Relaxed point defects in Nd2NI3 (C2/m)

Each is one defect in a periodic cell, named by the atoms that it adds and removes. Nearby atoms may have rearranged, and its site needn't be the most stable one. Unless it was free, the lattice is the bulk crystal's, which may come from another functional.

One N vacancy (I24N7Nd16, charge +3), relaxed in r2SCAN+rVV10:
47
Lattice="-9.3302 -6.163 -0.3165 2.6596 -6.163 10.3257 -6.6706 4.1087 10.0092" pbc="T T T"
Nd -3.957 -2.204 2.128
N -3.665 -4.122 3.515
I -6.876 -2.228 3.592
I -6.817 -6.193 3.717
N -3.636 0.008 3.693
Nd -1.4 -0.016 4.088
Nd -1.615 -4.143 4.651
Nd -5.44 -0.004 5.075
Nd -5.032 -4.172 5.437
I -9.533 -4.281 6.02
I -0.193 -1.891 6.34
N -2.991 -4.259 6.604
I -5.751 1.966 7.549
I -5.786 -1.961 7.569
I -6.03 -6.199 7.669
Nd -12.029 -3.557 7.846
Nd -2.726 -6.306 7.888
Nd -2.713 -2.566 8.146
I -9.533 -8.271 9.787
I -9.5 -4.02 9.79
I -9.631 -0.027 9.777
I -13.181 -1.867 10.09
I -3.554 0.021 10.051
I -0.309 -6.185 10.178
I -3.792 -8.222 10.297
I -3.839 -4.284 10.36
Nd -10.552 -6.107 12.146
I -7.293 -10.144 12.193
Nd -10.586 -2.087 12.193
I -7.302 1.895 12.18
I -7.324 -6.153 12.376
I -7.352 -2.03 12.38
Nd -1.268 -3.987 12.482
N -10.309 -8.202 13.505
N -10.311 -4.106 13.486
I -4.184 -3.947 13.92
I -4.098 0.038 13.921
Nd -8.28 -8.177 14.648
Nd -8.255 -4.096 14.618
Nd -11.699 -8.14 15.413
Nd -11.712 -4.117 15.397
I -6.483 -6.157 16.374
I -6.536 -2.041 16.409
N -9.655 -4.109 16.529
N -9.651 -8.04 16.599
I -12.697 -6.135 17.656
Nd -9.412 -6.008 17.891

One N vacancy (I24N7Nd16, charge +1), loosely relaxed in r2SCAN+rVV10:
47
Lattice="-9.3302 -6.163 -0.3165 2.6596 -6.163 10.3257 -6.6706 4.1087 10.0092" pbc="T T T"
Nd -3.954 -2.134 2.141
I -0.665 -2.088 2.271
N -3.668 -4.111 3.503
N -3.675 -0.01 3.527
I -6.784 -6.158 3.711
I -6.82 -2.12 3.65
Nd -1.564 0.009 4.365
Nd -1.631 -4.103 4.64
Nd -5.193 0.008 5.241
Nd -5.023 -4.119 5.428
I -9.349 -8.119 6.018
I -9.333 -4.192 6.038
N -2.986 -4.226 6.589
I -5.901 -2.014 7.63
I -5.893 2.024 7.643
I -5.999 -6.185 7.664
Nd -12.041 -3.75 7.651
Nd -2.737 -6.271 7.871
Nd -2.712 -2.397 7.982
I -9.567 -8.266 9.781
I -9.548 -4.042 9.773
I -9.622 -0.004 9.773
I -13.124 -1.96 9.991
I -0.317 -6.183 10.119
I -3.589 0.014 10.128
I -3.785 -8.217 10.278
I -3.801 -4.197 10.292
Nd -10.573 -6.136 12.151
Nd -10.593 -2.067 12.182
I -7.317 -10.243 12.283
I -7.336 -6.166 12.363
I -7.347 -2.015 12.385
Nd -1.279 -4.048 12.476
N -10.325 -8.204 13.491
N -10.326 -4.109 13.481
I -4.105 0.001 13.939
I -4.151 -4.055 13.965
Nd -8.303 -8.218 14.639
Nd -8.284 -4.104 14.615
Nd -11.692 -8.2 15.411
Nd -11.717 -4.121 15.387
I -6.541 -6.164 16.368
I -6.555 -2.046 16.375
N -9.672 -4.11 16.529
N -9.656 -8.077 16.58
I -12.681 -6.159 17.654
Nd -9.414 -6.052 17.88

One N vacancy (I24N7Nd16, charge +2, atomic moments summing to 0.3 μB), loosely relaxed in r2SCAN+rVV10:
47
Lattice="-9.3302 -6.163 -0.3165 2.6596 -6.163 10.3257 -6.6706 4.1087 10.0092" pbc="T T T"
Nd -3.953 -2.143 2.128
I -0.651 -2.121 2.253
N -3.663 -4.101 3.509
N -3.654 -0.001 3.559
I -6.796 -6.174 3.716
I -6.831 -2.139 3.651
Nd -1.503 -0.008 4.29
Nd -1.619 -4.129 4.638
Nd -5.251 -0.005 5.198
Nd -5.032 -4.147 5.427
I -9.409 -4.194 6.028
I -0.077 -1.962 6.348
N -2.989 -4.218 6.59
I -5.867 -2.019 7.61
I -5.845 2.014 7.598
I -6.016 -6.187 7.658
Nd -12.041 -3.713 7.729
Nd -2.733 -6.271 7.872
Nd -2.715 -2.431 8.043
I -9.554 -8.257 9.778
I -9.541 -4.042 9.789
I -9.619 0 9.772
I -13.132 -1.936 10.008
I -0.303 -6.189 10.13
I -3.591 0.009 10.131
I -3.776 -8.211 10.266
I -3.815 -4.21 10.304
Nd -10.568 -6.132 12.152
Nd -10.592 -2.067 12.183
I -7.317 -10.217 12.279
I -7.34 -6.155 12.363
I -7.349 -2.031 12.382
Nd -1.278 -4.038 12.46
N -10.324 -8.22 13.498
N -10.324 -4.106 13.482
I -4.1 0.021 13.929
I -4.146 -4.036 13.964
Nd -8.293 -8.183 14.637
Nd -8.276 -4.102 14.616
Nd -11.709 -8.167 15.411
Nd -11.717 -4.12 15.393
I -6.524 -6.152 16.369
I -6.545 -2.048 16.382
N -9.668 -4.109 16.53
N -9.661 -8.092 16.586
I -12.692 -6.153 17.655
Nd -9.415 -6.049 17.878

One I vacancy (I23N8Nd16, charge +1), loosely relaxed in r2SCAN+rVV10:
47
Lattice="-9.3302 -6.163 -0.3165 2.6596 -6.163 10.3257 -6.6706 4.1087 10.0092" pbc="T T T"
Nd -3.929 -2.055 2.158
I -0.687 -2.075 2.322
I -6.702 -6.163 3.433
N -3.608 -4.113 3.506
N -3.678 -0.008 3.46
I -6.762 -2.081 3.653
Nd -1.628 -0.013 4.568
Nd -1.579 -4.082 4.654
Nd -5.02 -4.114 5.385
Nd -5.055 -0.002 5.368
I -9.217 -8.169 6.022
I -9.222 -4.125 5.999
N -3.001 0.005 6.504
N -2.991 -4.1 6.555
Nd -12.083 -4.199 7.455
I -5.996 -6.17 7.596
I -5.983 -2.058 7.641
I -5.971 2.064 7.691
Nd -2.743 -6.141 7.872
Nd -2.745 -2.063 7.862
I -9.625 -8.201 9.765
I -9.776 -4.016 9.772
I -9.797 -0.101 9.777
I -0.301 -6.19 10.085
I -3.781 -8.274 10.245
I -3.758 -4.103 10.254
I -3.761 0.08 10.257
Nd -10.586 -6.178 12.168
I -7.371 -10.254 12.349
Nd -10.452 -2.052 12.259
I -7.352 -6.166 12.355
I -7.271 -2.043 12.384
Nd -1.28 -4.103 12.468
N -10.341 -8.214 13.491
N -10.277 -4.1 13.506
I -4.111 -4.117 14.001
I -4.091 0.007 13.996
Nd -8.307 -8.216 14.635
Nd -8.239 -4.118 14.637
Nd -11.718 -8.235 15.417
Nd -11.697 -4.096 15.368
I -6.561 -6.18 16.373
I -6.563 -2.043 16.386
N -9.661 -4.123 16.536
N -9.686 -8.222 16.568
I -12.645 -6.168 17.688
Nd -9.429 -6.079 17.801

One I vacancy (I23N8Nd16, charge -1), loosely relaxed in r2SCAN+rVV10:
47
Lattice="-9.3302 -6.163 -0.3165 2.6596 -6.163 10.3257 -6.6706 4.1087 10.0092" pbc="T T T"
Nd -3.948 -2.053 2.15
I -0.688 -2.039 2.316
N -3.666 -4.135 3.445
N -3.723 -0.005 3.461
I -6.798 -2.152 3.642
Nd -1.629 -4.118 4.606
Nd -1.703 -0.002 4.604
Nd -4.953 -4.136 5.38
Nd -5.067 -0.049 5.39
I -9.204 -8.172 5.983
I -9.227 -4.136 5.977
N -2.977 -4.098 6.52
N -3.034 0.022 6.537
Nd -12.11 -4.128 7.53
I -6.041 -6.165 7.605
I -6.013 -2.088 7.684
I -5.997 2.067 7.692
Nd -2.729 -6.156 7.837
Nd -2.763 -2.044 7.829
I -9.603 -4.13 9.719
I -9.598 0.019 9.729
I -9.631 -8.229 9.755
I -0.296 -6.159 10.085
I -3.741 -8.189 10.231
I -3.755 -4.112 10.235
I -13.075 -2.056 10.251
I -3.738 -0.01 10.255
Nd -10.432 -2.056 12.123
Nd -10.599 -6.163 12.17
I -7.357 -6.166 12.331
I -7.271 -2.053 12.32
I -7.388 -10.272 12.354
Nd -1.3 -4.104 12.492
N -10.367 -8.214 13.49
N -10.337 -4.087 13.466
I -4.135 -4.102 14.007
I -4.126 0.078 13.988
Nd -8.343 -8.21 14.636
Nd -8.297 -4.091 14.628
Nd -11.713 -8.173 15.418
Nd -11.622 -4.091 15.406
I -6.559 -6.166 16.34
I -6.54 -2.034 16.362
N -9.646 -4.122 16.546
N -9.688 -8.228 16.578
I -12.666 -6.147 17.732
Nd -9.433 -6.161 17.863

One Nd vacancy (I24N8Nd15, charge -3), relaxed in r2SCAN+rVV10:
47
Lattice="-9.3302 -6.163 -0.3165 2.6596 -6.163 10.3257 -6.6706 4.1087 10.0092" pbc="T T T"
I -0.576 -2.035 2.188
Nd -3.928 -1.877 2.194
N -3.759 0.186 3.342
I -5.489 -6.169 3.38
I -6.859 -2.162 3.596
N -3.391 -2.593 4.306
Nd -1.776 -0.105 4.493
Nd -1.546 -3.9 4.744
Nd -5.045 -0.095 5.269
Nd -4.875 -3.935 5.485
I -9.326 -4.128 5.842
I -9.105 -8.053 5.982
N -3.054 0.012 6.46
N -2.894 -4.178 6.668
Nd -12.128 -4.091 7.459
I -6.025 2.036 7.473
I -6.013 -6.132 7.624
I -6.039 -2.058 7.666
Nd -2.734 -1.994 7.778
Nd -2.691 -6.163 7.934
I -9.605 -8.259 9.646
I -9.755 -4.209 9.688
I -13.251 -2.085 9.744
I -9.782 0.059 9.794
I -0.22 -6.143 10.041
I -3.815 -4.049 10.2
I -3.799 -0.051 10.158
I -3.818 -8.189 10.253
Nd -10.602 -6.328 12.194
I -7.294 -6.124 12.203
I -7.388 -10.259 12.322
Nd -1.361 -4.101 12.336
I -8.14 -2.067 12.607
N -10.415 -8.384 13.339
I -4.191 -4.103 13.949
I -4.245 0.076 13.87
N -10.131 -5.632 14.332
Nd -8.431 -8.097 14.522
Nd -8.288 -4.314 14.791
Nd -11.703 -8.1 15.27
Nd -11.606 -4.286 15.526
I -6.54 -6.271 16.416
I -6.52 -2.054 16.374
N -9.724 -8.238 16.468
N -9.626 -4.018 16.691
I -12.749 -6.175 17.685
Nd -9.456 -6.215 17.886

One Nd vacancy (I24N8Nd15, charge -2, atomic moments summing to 0.8 μB), loosely relaxed in r2SCAN+rVV10:
47
Lattice="-9.3302 -6.163 -0.3165 2.6596 -6.163 10.3257 -6.6706 4.1087 10.0092" pbc="T T T"
I -0.585 -2.022 2.18
Nd -3.945 -1.844 2.17
N -3.759 0.224 3.355
I -6.885 -2.145 3.561
N -3.419 -2.566 4.303
Nd -1.77 -0.104 4.498
Nd -1.588 -3.896 4.698
Nd -5.049 -0.106 5.271
Nd -4.912 -3.913 5.461
I -9.319 -4.154 5.892
I -9.121 -8.097 5.991
N -3.052 -0.007 6.473
N -2.927 -4.21 6.64
Nd -12.135 -4.138 7.499
I -6.035 1.996 7.466
I -6.033 -6.158 7.589
I -6.048 -2.051 7.683
Nd -2.751 -2.012 7.767
Nd -2.728 -6.163 7.871
I -9.622 -8.173 9.677
I -13.315 -2.101 9.747
I -9.794 -4.165 9.776
I -9.836 0.04 9.829
I -0.255 -6.104 10.018
I -3.857 -8.191 10.182
I -3.795 -4.1 10.179
I -3.778 -0.102 10.195
Nd -10.585 -6.297 12.221
I -7.333 -6.101 12.234
I -7.399 -10.248 12.332
Nd -1.348 -4.075 12.348
I -7.854 -2.048 12.54
I -11.887 -2.065 13.307
N -10.395 -8.33 13.372
I -4.193 -4.092 13.947
I -4.197 0.109 13.872
N -10.101 -5.61 14.497
Nd -8.392 -8.131 14.572
Nd -8.166 -4.254 14.727
Nd -11.706 -8.129 15.31
Nd -11.755 -4.241 15.519
I -6.546 -6.25 16.435
I -6.552 -2.067 16.371
N -9.718 -8.286 16.489
N -9.668 -4.088 16.573
I -12.794 -6.184 17.668
Nd -9.482 -6.299 17.891

One interstitial N atom (I24N9Nd16, charge +1), loosely relaxed in r2SCAN+rVV10:
49
Lattice="-9.3302 -6.163 -0.3165 2.6596 -6.163 10.3257 -6.6706 4.1087 10.0092" pbc="T T T"
Nd -3.96 -1.966 2.157
I -0.683 -2.033 2.369
N -3.704 -3.964 3.487
N -3.691 0.002 3.505
I -6.734 -6.173 3.693
I -6.809 -2.027 3.673
Nd -1.67 -4.07 4.621
Nd -1.646 0.009 4.637
Nd -5.075 -4.084 5.396
Nd -5.07 -0.002 5.427
I -9.244 -8.214 6.032
I -9.26 -4.103 6.062
N -3.034 -4.111 6.551
N -3.026 -0.005 6.558
Nd -12.099 -4.124 7.572
I -6.052 -6.125 7.739
I -6.034 -2.057 7.668
I -6.024 2.051 7.682
Nd -2.778 -6.102 7.891
Nd -2.779 -2.042 7.873
I -9.588 -8.321 9.727
I -9.582 0.096 9.717
I -9.63 -4.115 9.775
I -13.112 -2.03 9.939
I -0.272 -6.157 10.068
I -3.757 -8.215 10.253
I -3.767 -4.108 10.269
I -3.786 -0.027 10.259
Nd -10.646 -6.481 12.034
Nd -10.64 -1.737 12.028
I -7.356 -10.289 12.388
I -7.45 -6.135 12.401
I -7.432 -2.075 12.392
Nd -1.296 -4.196 12.491
N -11.089 -4.105 12.475
N -10.374 -8.36 13.503
N -10.374 -4.108 13.479
I -4.16 -4.138 14.009
I -4.078 -0.004 14.028
Nd -8.336 -8.259 14.639
Nd -8.277 -4.109 14.749
Nd -11.738 -8.247 15.417
Nd -11.868 -4.109 15.648
I -6.609 -6.17 16.382
I -6.606 -2.039 16.382
N -9.766 -4.113 16.519
N -9.703 -8.218 16.567
I -12.728 -6.208 17.746
Nd -9.453 -6.215 17.889

One interstitial N atom (I24N9Nd16, charge +3), loosely relaxed in r2SCAN+rVV10:
49
Lattice="-9.3302 -6.163 -0.3165 2.6596 -6.163 10.3257 -6.6706 4.1087 10.0092" pbc="T T T"
Nd -3.955 -2.191 2.086
N -3.661 -4.11 3.491
I -6.867 -2.218 3.559
N -3.661 0.009 3.579
I -6.807 -6.19 3.71
Nd -1.44 -0.015 4.141
Nd -1.612 -4.142 4.621
Nd -5.436 -0.001 5.048
Nd -5.034 -4.172 5.408
I -9.431 -4.194 5.987
I -0.089 -1.96 6.307
N -3.343 0.012 6.51
N -2.989 -4.248 6.585
N -2.474 0.008 7.245
I -6.013 -6.191 7.646
I -5.816 -1.979 7.557
I -5.799 1.979 7.558
Nd -12.017 -3.55 7.844
Nd -2.732 -6.309 7.868
Nd -2.695 -2.598 8.146
I -9.619 -0.027 9.747
I -9.549 -8.256 9.771
I -9.524 -4.045 9.776
I -0.306 -6.178 10.12
I -13.179 -1.869 10.055
I -3.662 0.005 10.189
I -3.783 -8.213 10.267
I -3.851 -4.3 10.353
Nd -10.585 -6.119 12.138
I -7.312 -10.178 12.207
Nd -10.598 -2.083 12.165
I -7.321 1.944 12.188
I -7.337 -6.158 12.344
Nd -1.278 -4 12.444
I -7.34 -2.028 12.352
N -10.323 -8.217 13.494
N -10.326 -4.103 13.469
I -4.194 -3.947 13.901
I -4.11 0.021 13.946
Nd -8.286 -8.173 14.623
Nd -8.265 -4.111 14.591
Nd -11.71 -8.151 15.406
Nd -11.724 -4.115 15.385
I -6.489 -6.147 16.35
I -6.554 -2.06 16.383
N -9.659 -4.115 16.51
N -9.651 -8.067 16.59
I -12.691 -6.144 17.651
Nd -9.41 -6.014 17.872

One interstitial N atom (I24N9Nd16, charge -1), relaxed in r2SCAN+rVV10:
49
Lattice="-9.3302 -6.163 -0.3165 2.6596 -6.163 10.3257 -6.6706 4.1087 10.0092" pbc="T T T"
Nd -3.948 -2.13 2.094
I -0.659 -2.111 2.283
N -3.698 -0.18 3.336
N -3.678 -4.198 3.464
I -6.797 -2.124 3.611
I -6.752 -6.247 3.672
Nd -1.649 0.048 4.503
Nd -1.652 -4.096 4.583
Nd -5.089 0.064 5.279
Nd -5.059 -4.112 5.362
N -3.181 1.438 5.714
I -9.288 -8.169 5.973
I -9.112 -4.164 6.1
N -3.021 -4.033 6.512
N -3.016 0.157 6.485
I -5.977 -6.164 7.644
Nd -12.079 -3.97 7.561
I -5.97 -1.992 7.591
Nd -2.737 -6.101 7.829
Nd -2.774 -1.961 7.789
I -6.081 2.024 7.768
I -9.629 -8.255 9.743
I -9.58 -0.085 9.746
I -9.573 -4.162 9.819
I -0.289 -6.198 10.041
I -13.072 -1.969 9.976
I -3.771 -8.124 10.238
I -3.713 -4.026 10.196
I -3.694 0.039 10.259
Nd -10.571 -6.255 12.211
Nd -10.596 -2.131 12.167
I -7.32 -10.29 12.284
I -7.355 -6.276 12.431
I -7.343 -2.087 12.371
Nd -1.252 -4.171 12.502
N -10.307 -8.313 13.517
N -10.315 -4.177 13.501
I -4.149 -4.105 13.916
I -4.048 -0.114 14.05
Nd -8.283 -4.139 14.636
Nd -8.306 -8.371 14.733
Nd -11.688 -4.151 15.412
Nd -11.631 -8.368 15.483
I -6.55 -6.177 16.34
I -6.592 -2.023 16.328
N -9.659 -4.046 16.542
N -9.647 -8.009 16.614
I -12.666 -6.186 17.667
Nd -9.387 -6.076 17.896

One interstitial N atom (I24N9Nd16, charge -3), relaxed in r2SCAN+rVV10:
49
Lattice="-9.3302 -6.163 -0.3165 2.6596 -6.163 10.3257 -6.6706 4.1087 10.0092" pbc="T T T"
Nd -3.936 -1.986 2.095
I -0.664 -2.065 2.356
N -3.667 -3.818 3.409
N -3.657 0.06 3.476
I -6.855 -6.157 3.633
I -6.774 -2.071 3.655
Nd -1.729 -4.2 4.642
Nd -1.631 -0.013 4.612
Nd -4.919 -4.197 5.351
Nd -5.025 -0.031 5.381
I -9.221 -8.219 6.002
I -9.252 -4.094 6.03
N -3.003 0.056 6.518
N -2.985 -3.819 6.591
Nd -2.84 -6.165 7.479
Nd -12.086 -4.099 7.544
I -6.007 -2.07 7.634
I -6.003 2.038 7.633
I -6.073 -6.149 7.714
Nd -2.71 -1.988 7.884
I -9.538 -8.237 9.741
I -9.666 -4.095 9.792
I -9.635 -0.066 9.83
I -0.241 -6.117 10.037
I -13.098 -2.1 9.973
I -3.702 -8.155 10.179
I -3.672 -4.124 10.217
I -3.801 0.018 10.271
Nd -10.628 -6.23 12.128
I -7.262 -2.07 12.294
I -7.337 -10.258 12.38
I -7.331 -6.151 12.378
Nd -1.254 -4.119 12.467
Nd -10.494 -2.055 12.534
N -10.351 -4.399 13.421
N -10.336 -8.275 13.493
I -4.088 -4.125 13.98
I -4.116 0.004 14.009
Nd -8.314 -8.189 14.63
Nd -8.416 -4.02 14.661
N -9.998 -2.055 15.009
Nd -11.708 -8.207 15.399
Nd -11.606 -4.018 15.37
I -6.564 -6.148 16.355
I -6.479 -2.061 16.379
N -9.682 -8.278 16.535
N -9.669 -4.399 16.604
I -12.674 -6.155 17.655
Nd -9.402 -6.233 17.917

One interstitial N atom (I24N9Nd16, charge +2, atomic moments summing to 0.6 μB), loosely relaxed in r2SCAN+rVV10:
49
Lattice="-9.3302 -6.163 -0.3165 2.6596 -6.163 10.3257 -6.6706 4.1087 10.0092" pbc="T T T"
Nd -3.97 -1.932 2.151
I -0.695 -2.034 2.358
N -3.717 -3.977 3.448
N -3.702 0.008 3.507
I -6.688 -6.208 3.705
I -6.821 -2.045 3.653
Nd -1.675 -4.081 4.605
Nd -1.65 -0.001 4.637
Nd -5.093 -4.076 5.391
Nd -5.095 -0.001 5.424
I -9.247 -8.201 6.013
I -9.269 -4.113 6.049
N -3.048 -4.113 6.527
N -3.043 -0.003 6.552
Nd -12.111 -4.137 7.563
I -6.033 -2.068 7.664
I -6.029 2.053 7.675
I -6.061 -6.092 7.787
Nd -2.764 -6.068 7.903
Nd -2.786 -2.035 7.854
I -9.563 -8.365 9.673
I -9.557 0.14 9.692
I -9.658 -4.113 9.78
I -13.148 -2.032 9.932
I -0.269 -6.159 10.073
I -3.756 -8.211 10.247
I -3.827 -0.044 10.239
I -3.776 -4.09 10.273
Nd -10.682 -6.597 11.942
Nd -10.674 -1.627 11.948
I -7.362 -10.284 12.369
I -7.525 -6.112 12.421
I -7.512 -2.099 12.427
Nd -1.31 -4.228 12.478
N -10.966 -4.109 12.587
N -10.39 -8.353 13.461
N -10.247 -4.115 13.536
I -13.358 -6.125 13.719
I -4.189 -4.126 13.998
Nd -8.338 -8.255 14.62
Nd -8.132 -4.095 14.869
Nd -11.756 -8.252 15.408
Nd -11.893 -4.111 15.749
I -6.57 -6.239 16.414
I -6.567 -1.974 16.41
N -9.718 -8.214 16.541
N -9.748 -4.115 16.506
I -12.731 -6.221 17.778
Nd -9.45 -6.242 17.896

One interstitial N atom (I24N9Nd16, charge -2, atomic moments summing to 0.8 μB), relaxed in r2SCAN+rVV10:
49
Lattice="-9.3302 -6.163 -0.3165 2.6596 -6.163 10.3257 -6.6706 4.1087 10.0092" pbc="T T T"
Nd -3.917 -2.043 2.125
I -0.676 -2.089 2.378
N -3.658 -3.959 3.455
N -3.652 0.008 3.476
I -6.857 -6.155 3.628
I -6.749 -2.093 3.665
Nd -1.622 -0.003 4.621
Nd -1.673 -4.192 4.671
Nd -4.965 -4.182 5.403
Nd -5.023 -0.017 5.39
I -9.212 -8.2 6.017
I -9.249 -4.079 6.031
N -2.999 0.073 6.522
N -2.987 -3.824 6.591
Nd -2.825 -6.115 7.545
Nd -12.085 -4.07 7.545
I -6.008 -2.048 7.647
I -6.001 2.054 7.634
I -6.074 -6.146 7.713
Nd -2.711 -1.968 7.892
I -9.54 -8.26 9.745
I -9.657 -4.108 9.791
I -9.638 -0.075 9.819
I -13.08 -2.052 9.953
I -0.257 -6.169 10.059
I -3.699 -8.142 10.192
I -3.681 -4.112 10.219
I -3.797 0.041 10.266
Nd -10.626 -6.25 12.118
I -7.263 -2.072 12.297
I -7.337 -10.273 12.38
I -7.329 -6.172 12.363
Nd -1.252 -4.148 12.467
Nd -10.511 -2.104 12.465
N -10.349 -4.395 13.42
N -10.339 -8.291 13.49
I -4.091 -4.14 13.979
I -4.124 -0.019 13.994
Nd -8.316 -8.204 14.621
Nd -8.371 -4.036 14.607
N -10.004 -2.055 15.01
Nd -11.664 -4.029 15.34
Nd -11.716 -8.212 15.39
I -6.589 -6.127 16.347
I -6.479 -2.063 16.386
N -9.686 -8.226 16.536
N -9.679 -4.261 16.555
I -12.662 -6.13 17.633
Nd -9.422 -6.176 17.887

One interstitial I atom (I25N8Nd16, charge +1), loosely relaxed in r2SCAN+rVV10:
49
Lattice="-9.3302 -6.163 -0.3165 2.6596 -6.163 10.3257 -6.6706 4.1087 10.0092" pbc="T T T"
I -6.65 -4.744 0.419
Nd -3.925 -2.054 2.137
I -0.72 -2.051 2.319
N -3.644 -4.13 3.45
N -3.665 -0.016 3.444
I -6.768 -2.102 3.654
I -6.774 -6.171 3.784
Nd -1.588 -4.119 4.548
Nd -1.623 -0.005 4.582
Nd -5.049 -0.024 5.349
Nd -5.003 -4.109 5.378
I -9.207 -8.213 5.988
I -9.237 -4.102 6.011
N -2.942 -4.11 6.485
N -3.001 -0.007 6.498
Nd -12.068 -4.169 7.455
I -5.938 -6.151 7.642
I -5.975 -2.079 7.618
I -6.006 2.01 7.605
Nd -2.656 -6.124 7.778
Nd -2.681 -2.097 7.775
I -9.582 -8.218 9.747
I -9.637 -4.135 9.719
I -9.627 0 9.717
I -0.236 -6.16 10.057
I -3.7 -4.104 10.186
I -3.79 -7.821 10.308
I -3.804 -0.376 10.303
I -13.329 -3.466 10.435
Nd -10.575 -6.177 12.161
Nd -10.597 -2.061 12.162
I -7.345 -6.178 12.333
I -7.353 -2.066 12.28
I -7.397 -10.245 12.375
Nd -1.265 -4.109 12.454
N -10.335 -8.206 13.491
N -10.308 -4.097 13.471
I -4.1 -4.115 13.936
I -4.085 0.027 13.981
Nd -8.301 -8.208 14.632
Nd -8.253 -4.102 14.568
Nd -11.721 -8.223 15.392
Nd -11.669 -4.107 15.396
I -6.551 -6.155 16.315
I -6.519 -2.051 16.296
N -9.616 -4.107 16.518
N -9.683 -8.218 16.575
I -12.656 -6.143 17.632
Nd -9.38 -6.108 17.788

One interstitial I atom (I25N8Nd16, charge -1), relaxed in r2SCAN+rVV10:
49
Lattice="-9.3302 -6.163 -0.3165 2.6596 -6.163 10.3257 -6.6706 4.1087 10.0092" pbc="T T T"
I -0.633 -2.16 2.266
Nd -3.868 -1.823 2.371
N -3.679 0.229 3.436
I -6.817 -6.247 3.46
I -6.773 -2.149 3.652
N -3.331 -2.339 4.605
Nd -1.687 -0.084 4.603
Nd -1.455 -3.665 4.999
Nd -4.944 -0.092 5.384
Nd -4.868 -3.676 5.782
I -9.201 -4.095 5.905
I -8.999 -7.914 6.205
N -2.962 0.136 6.575
N -2.838 -3.984 6.93
Nd -12.053 -4.051 7.483
I -5.921 -6.143 7.597
I -6.02 1.977 7.617
Nd -2.714 -6.152 7.875
I -6.043 -1.869 7.943
Nd -2.643 -1.884 7.994
I -9.435 -4.564 9.478
I -9.482 -8.429 9.734
I -13.275 -2.1 9.782
I -9.861 -0.196 10.032
I -0.261 -6.261 10.056
I -3.759 -8.179 10.22
I -3.748 -4.065 10.283
I -3.739 0.145 10.325
Nd -10.809 -2.92 11.633
Nd -10.631 -6.526 12.093
I -7.345 -2.333 12.076
I -7.361 -10.359 12.343
I -7.321 -6.337 12.32
Nd -1.324 -4.115 12.432
N -10.407 -4.567 13.28
N -10.37 -8.356 13.496
I -4.15 -4.232 14.026
I -4.206 -0.157 13.981
I -10.087 -1.634 14.215
Nd -8.341 -4.232 14.491
Nd -8.318 -8.277 14.605
Nd -11.736 -4.183 15.271
Nd -11.752 -8.301 15.4
I -6.617 -2.137 16.301
I -6.602 -6.192 16.39
N -9.719 -4.283 16.397
N -9.702 -8.223 16.5
I -12.721 -6.155 17.601
Nd -9.47 -6.158 17.807

One interstitial Nd atom (I24N8Nd17, charge +3), relaxed in r2SCAN+rVV10:
49
Lattice="-9.3302 -6.163 -0.3165 2.6596 -6.163 10.3257 -6.6706 4.1087 10.0092" pbc="T T T"
Nd -3.968 -2.014 2.211
I -0.547 -2.007 2.295
N -3.61 -4.134 3.491
N -3.647 -0.051 3.531
I -6.755 -6.158 3.677
I -6.751 -2.074 3.746
Nd -1.606 -4.094 4.668
Nd -1.624 0.021 4.706
Nd -5.004 -4.127 5.38
Nd -5.022 -0.014 5.418
I -9.208 -8.198 6.022
I -9.21 -4.109 6.092
N -2.981 -4.055 6.555
N -3.019 0.027 6.595
Nd -12.008 -4.047 7.555
I -5.97 -6.138 7.688
I -6.082 -2.101 7.792
I -6.121 2.091 7.788
Nd -2.75 -6.179 7.923
Nd -2.661 -2.092 7.876
I -9.571 -8.198 9.789
I -9.575 -4.088 9.821
I -9.701 -0.018 9.794
I -13.064 -2.072 9.963
Nd -6.654 -0.002 10.048
I -0.259 -6.2 10.118
I -3.732 -8.228 10.306
I -3.711 -4.071 10.292
I -3.603 0.016 10.304
Nd -10.477 -6.158 12.241
Nd -10.628 -2.114 12.226
I -7.181 -2.096 12.307
I -7.335 -10.288 12.405
I -7.284 -6.145 12.44
Nd -1.224 -4.092 12.489
N -10.297 -8.201 13.508
N -10.29 -4.063 13.548
I -13.39 -6.15 13.681
I -4.061 -4.141 14.056
Nd -8.255 -8.233 14.652
Nd -8.288 -4.109 14.729
Nd -11.692 -8.217 15.378
Nd -11.726 -4.091 15.454
I -6.589 -6.178 16.424
I -6.584 -2.025 16.365
N -9.689 -8.261 16.559
N -9.683 -4.124 16.598
I -12.696 -6.179 17.667
Nd -9.503 -6.168 17.866

N in place of one I atom (I23N9Nd16, charge -2), loosely relaxed in r2SCAN+rVV10:
48
Lattice="-9.3302 -6.163 -0.3165 2.6596 -6.163 10.3257 -6.6706 4.1087 10.0092" pbc="T T T"
Nd -3.956 -2.09 2.188
I -0.7 -2.025 2.373
N -3.625 -4.113 3.455
N -3.694 0.001 3.513
I -6.854 -6.149 3.575
I -6.792 -2.087 3.66
Nd -1.621 -4.068 4.635
Nd -1.655 0.002 4.647
Nd -5.066 -0.05 5.419
Nd -5.014 -4.211 5.496
I -9.256 -4.098 6.045
I -9.178 -8.131 6.07
N -4.865 -6.152 6.547
N -2.918 -3.844 6.517
N -3.031 0.043 6.543
Nd -12.103 -4.106 7.549
Nd -3.009 -6.168 7.702
I -6.029 -2.095 7.717
I -6.033 2.05 7.651
Nd -2.72 -2.025 7.877
I -9.643 -8.224 9.824
I -9.639 -4.119 9.776
I -9.62 0.001 9.789
I -13.086 -2.076 9.936
I -3.781 -8.2 10.215
I -0.297 -6.163 10.18
I -3.786 -4.13 10.238
I -3.787 0.031 10.296
Nd -10.653 -6.12 12.22
Nd -10.614 -2.048 12.235
I -7.398 -10.266 12.397
I -7.381 -6.183 12.369
I -7.345 -2.063 12.375
Nd -1.308 -4.136 12.499
N -10.379 -8.216 13.512
N -10.331 -4.106 13.466
I -4.116 -4.116 14.029
I -4.167 0.009 14.027
Nd -8.345 -8.206 14.64
Nd -8.324 -4.15 14.636
Nd -11.743 -8.183 15.424
Nd -11.711 -3.992 15.516
I -6.542 -6.221 16.352
I -6.684 -2.06 16.389
N -9.706 -8.27 16.542
N -9.606 -4.361 16.522
I -12.707 -6.144 17.718
Nd -9.398 -6.192 17.874
